Relaxed surfaces of HfO2 (P21/c)

Miller indices refer to the conventional cell with roughly a = 5.1 Å, b = 5.2 Å, c = 5.3 Å, beta = 99.3°. A slab's termination, or an adsorbate's site, needn't be the most stable one. Unless it was free, the lattice is the bulk crystal's, which may come from another functional.

A (11-1) slab with N2 added as an adsorbate (Hf12N2O24), relaxed in r2SCAN with the first 23 atoms held:
38
Lattice="6.7299 0 0 3.2244 6.5272 0 0 0 23.774" pbc="T T F"
O 5.028 5.767 6.244
O 4.779 0.083 6.698
O 3.299 3.419 6.798
O 6.931 1.228 7.215
Hf 3.286 5.651 7.152
Hf 4.937 2.024 7.406
O 6.324 3.609 7.353
Hf 1.514 2.734 7.691
Hf 6.39 5.663 7.662
O 2.974 1.29 8.192
O 8.398 4.709 8.397
O 4.486 5.504 8.733
O 5.16 1.792 9.381
O 1.237 2.458 9.748
O 6.659 5.91 9.979
Hf 3.22 1.543 10.282
O 3.399 3.575 10.47
Hf 8.179 4.542 10.523
Hf 4.719 5.118 10.751
O 9.499 6.084 10.804
Hf 6.453 1.589 10.992
O 6.239 3.75 11.295
O 1.706 0.675 11.526
O 4.513 1.351 11.9
O 8.418 4.137 12.536
O 4.501 4.947 12.868
O 6.7 1.839 13.092
Hf 1.439 0.398 13.573
Hf 6.511 3.996 13.599
Hf 4.742 1.111 13.898
O 6.581 6.047 13.881
O 2.745 1.9 14.086
Hf 2.89 4.01 14.113
O 9.629 6.226 14.48
O 4.898 3.069 14.576
O 7.873 3.915 15.03
N 4.463 0.676 16.41
N 4.369 0.427 17.469
